Relaxed structures: I4/mmm Sr2ZnN2(001) on Fm-3m NaCl(100)

5 cells of Sr2ZnN2(001) on 5 of NaCl(100), with [210] along [01-3]; the film is strained by +2.2% and +2.2% in the plane and −0.7% along its normal. The learned potential PET-MAD placed the film on the substrate, for up to three pairs of terminations. DFT then relaxed up to 6 Å on each side of the interface, with the rest of the substrate held and the rest of the film rigid, and the same atoms of each slab alone.

The interface (35 Cl, 40 N, 35 Na, 40 Sr and 20 Zn atoms), relaxed in r2SCAN+rVV10:
170
Lattice="3.9255 7.8509 0 -7.8509 3.9255 0 0 0 57.6" pbc="T T F"
Cl -1.96 1.96 7.286
Cl -5.885 5.886 7.286
Cl -1.96 5.886 7.286
Cl 1.966 5.886 7.286
Cl -1.96 9.811 7.286
Na -7.848 3.925 7.392
Na -3.922 3.925 7.392
Na 0.003 3.924 7.392
Na -3.922 7.85 7.392
Na 0.003 7.85 7.392
Na -1.952 1.968 10.099
Cl -7.848 3.925 10.131
Cl -3.923 3.925 10.131
Cl 0.002 3.925 10.131
Na -5.877 5.893 10.099
Na -1.952 5.893 10.099
Na 1.974 5.893 10.099
Cl -3.923 7.85 10.131
Cl 0.003 7.85 10.131
Na -1.952 9.819 10.099
Na 0 0 12.898
Cl -1.963 1.963 12.898
Na -3.926 3.925 12.898
Na 0 3.925 12.898
Cl -5.888 5.888 12.898
Cl -1.963 5.888 12.898
Cl 1.963 5.888 12.898
Na -3.925 7.851 12.898
Na 0 7.851 12.898
Cl -1.963 9.814 12.898
Cl 0 0 15.673
Na -1.963 1.963 15.673
Cl -3.926 3.925 15.673
Cl 0 3.925 15.673
Na -5.888 5.888 15.673
Na -1.963 5.888 15.673
Na 1.963 5.888 15.673
Cl -3.925 7.851 15.673
Cl 0 7.851 15.673
Na -1.963 9.814 15.673
Na 0 0 18.449
Cl -1.963 1.963 18.449
Na -3.926 3.925 18.449
Na 0 3.925 18.449
Cl -5.888 5.888 18.449
Cl -1.963 5.888 18.449
Cl 1.963 5.888 18.449
Na -3.925 7.851 18.449
Na 0 7.851 18.449
Cl -1.963 9.814 18.449
Cl -3.921 3.928 21.204
Cl 0.032 3.926 21.231
Na 1.967 5.891 21.194
Cl 0.001 7.825 21.231
Cl -3.919 7.882 21.233
Cl 3.9 7.857 21.233
Na -1.996 2.01 21.284
Na -5.847 5.845 21.285
Na -2.004 5.855 21.284
Na -1.914 9.854 21.285
Na 0.088 3.91 23.929
Na -0.014 7.774 23.931
Na -3.898 7.936 23.936
Na 3.852 7.876 23.938
Cl -1.945 2.056 24.103
Cl -5.891 5.8 24.103
Cl -2.046 5.905 24.105
Cl 1.97 5.892 24.057
Cl -1.863 9.81 24.1
Na -3.91 3.928 24.8
Sr -1.156 3.421 27.196
Sr -6.624 4.421 27.195
Sr 1.996 5.883 27.174
Sr -3.383 6.657 27.193
Sr -0.458 9.04 27.198
N -3.893 3.924 27.267
N -1.476 0.774 27.412
N 1.535 3.146 27.414
N -0.742 6.343 27.412
N -3.114 9.354 27.413
Zn -3.887 3.923 29.116
Zn -0.716 6.29 29.229
Zn -6.253 7.089 29.23
Zn 2.409 8.604 29.229
Zn -3.128 9.404 29.23
N -3.88 3.921 30.937
N -1.533 0.781 31.047
N -0.739 6.267 31.048
N -6.225 7.061 31.049
N -3.094 9.425 31.048
Sr -1.126 3.53 31.213
Sr -6.635 4.312 31.214
Sr 2.008 5.883 31.225
Sr -3.49 6.676 31.213
Sr -0.347 9.017 31.214
Sr -1.525 0.781 33.529
Sr -3.88 3.921 33.529
Sr -0.74 6.277 33.529
Sr -6.236 7.062 33.529
Sr -3.095 9.417 33.529
N -1.132 3.527 33.715
N -6.628 4.312 33.715
N 2.008 5.882 33.715
N -3.487 6.667 33.715
N -0.347 9.023 33.715
Zn -1.132 3.528 35.541
Zn -6.628 4.313 35.541
Zn 2.009 5.883 35.541
Zn -3.487 6.669 35.541
Zn -0.347 9.024 35.541
N -1.131 3.529 37.367
N -6.627 4.314 37.367
N 2.01 5.884 37.367
N -3.486 6.669 37.367
N -0.346 9.024 37.367
Sr -1.524 0.781 37.553
Sr -3.879 3.922 37.553
Sr -0.739 6.277 37.553
Sr -6.235 7.062 37.553
Sr -3.094 9.417 37.553
Sr -1.133 3.529 39.876
Sr -6.628 4.314 39.876
Sr 2.008 5.884 39.876
Sr -3.488 6.669 39.876
Sr -0.347 9.024 39.876
N -1.525 0.779 40.062
N -3.88 3.92 40.062
N -0.739 6.275 40.062
N -6.235 7.06 40.062
N -3.095 9.415 40.062
Zn -1.524 0.78 41.889
Zn -3.88 3.921 41.889
Zn -0.739 6.276 41.889
Zn -6.235 7.061 41.889
Zn -3.095 9.416 41.889
N -1.523 0.781 43.715
N -3.879 3.921 43.715
N -0.738 6.276 43.715
N -6.234 7.061 43.715
N -3.094 9.417 43.715
Sr -1.131 3.529 43.9
Sr -6.627 4.314 43.9
Sr 2.009 5.884 43.9
Sr -3.487 6.67 43.9
Sr -0.346 9.025 43.9
Sr -1.528 0.78 46.217
Sr -3.883 3.921 46.217
Sr -0.743 6.276 46.217
Sr -6.238 7.061 46.217
Sr -3.098 9.416 46.217
N -1.131 3.526 46.392
N -6.626 4.311 46.392
N 2.01 5.881 46.392
N -3.486 6.666 46.392
N -0.345 9.021 46.392
Zn -1.127 3.528 48.216
Zn -6.623 4.313 48.216
Zn 2.013 5.883 48.216
Zn -3.483 6.668 48.216
Zn -0.342 9.024 48.216
N -1.124 3.528 50.037
N -6.62 4.314 50.037
N 2.016 5.884 50.037
N -3.479 6.669 50.037
N -0.339 9.024 50.037
Sr -1.516 0.782 50.294
Sr -3.871 3.922 50.294
Sr -0.731 6.278 50.294
Sr -6.226 7.063 50.294
Sr -3.086 9.418 50.294

The strained slab of I4/mmm Sr2ZnN2(001) alone (40 N, 40 Sr and 20 Zn atoms), relaxed in r2SCAN+rVV10:
100
Lattice="3.9255 7.8509 0 -7.8509 3.9255 0 0 0 38.4" pbc="T T F"
Sr -1.114 3.533 7.665
Sr -6.61 4.319 7.665
Sr 2.025 5.889 7.664
Sr -3.469 6.675 7.665
Sr -0.33 9.03 7.665
N -1.511 0.788 7.869
N -3.867 3.928 7.869
N -0.726 6.284 7.869
N -6.223 7.069 7.869
N -3.081 9.424 7.869
Zn -1.51 0.784 9.692
Zn -3.865 3.925 9.692
Zn -0.725 6.28 9.692
Zn -6.221 7.065 9.692
Zn -3.08 9.42 9.692
N -1.511 0.782 11.512
N -3.866 3.922 11.513
N -0.725 6.277 11.512
N -6.221 7.062 11.512
N -3.081 9.418 11.513
Sr -1.117 3.53 11.702
Sr -6.613 4.316 11.702
Sr 2.023 5.886 11.702
Sr -3.472 6.671 11.702
Sr -0.332 9.026 11.702
Sr -1.51 0.783 14.013
Sr -3.866 3.924 14.013
Sr -0.725 6.279 14.013
Sr -6.221 7.064 14.013
Sr -3.08 9.419 14.013
N -1.117 3.529 14.199
N -6.613 4.314 14.199
N 2.023 5.884 14.199
N -3.472 6.67 14.199
N -0.332 9.025 14.199
Zn -1.117 3.53 16.025
Zn -6.613 4.316 16.025
Zn 2.023 5.886 16.025
Zn -3.472 6.671 16.025
Zn -0.332 9.026 16.025
N -1.116 3.531 17.852
N -6.612 4.316 17.852
N 2.024 5.886 17.852
N -3.471 6.671 17.852
N -0.331 9.026 17.852
Sr -1.509 0.784 18.037
Sr -3.864 3.924 18.037
Sr -0.724 6.279 18.037
Sr -6.22 7.064 18.037
Sr -3.079 9.42 18.037
Sr -1.118 3.531 20.36
Sr -6.613 4.316 20.36
Sr 2.023 5.886 20.36
Sr -3.473 6.671 20.36
Sr -0.333 9.027 20.36
N -1.51 0.781 20.547
N -3.865 3.922 20.547
N -0.725 6.277 20.547
N -6.22 7.062 20.547
N -3.08 9.417 20.547
Zn -1.51 0.783 22.373
Zn -3.865 3.923 22.373
Zn -0.724 6.278 22.373
Zn -6.22 7.063 22.373
Zn -3.08 9.419 22.373
N -1.509 0.783 24.199
N -3.864 3.923 24.199
N -0.724 6.279 24.199
N -6.219 7.064 24.199
N -3.079 9.419 24.199
Sr -1.117 3.531 24.385
Sr -6.612 4.316 24.385
Sr 2.024 5.887 24.385
Sr -3.472 6.672 24.385
Sr -0.332 9.027 24.385
Sr -1.513 0.783 26.701
Sr -3.868 3.923 26.701
Sr -0.728 6.278 26.701
Sr -6.223 7.063 26.701
Sr -3.083 9.418 26.701
N -1.116 3.528 26.876
N -6.611 4.313 26.876
N 2.025 5.883 26.876
N -3.471 6.668 26.876
N -0.331 9.023 26.876
Zn -1.113 3.53 28.7
Zn -6.608 4.315 28.7
Zn 2.028 5.886 28.7
Zn -3.468 6.671 28.7
Zn -0.327 9.026 28.7
N -1.109 3.531 30.521
N -6.605 4.316 30.521
N 2.031 5.886 30.521
N -3.465 6.671 30.521
N -0.324 9.026 30.521
Sr -1.501 0.784 30.779
Sr -3.856 3.925 30.779
Sr -0.716 6.28 30.779
Sr -6.211 7.065 30.779
Sr -3.071 9.42 30.779
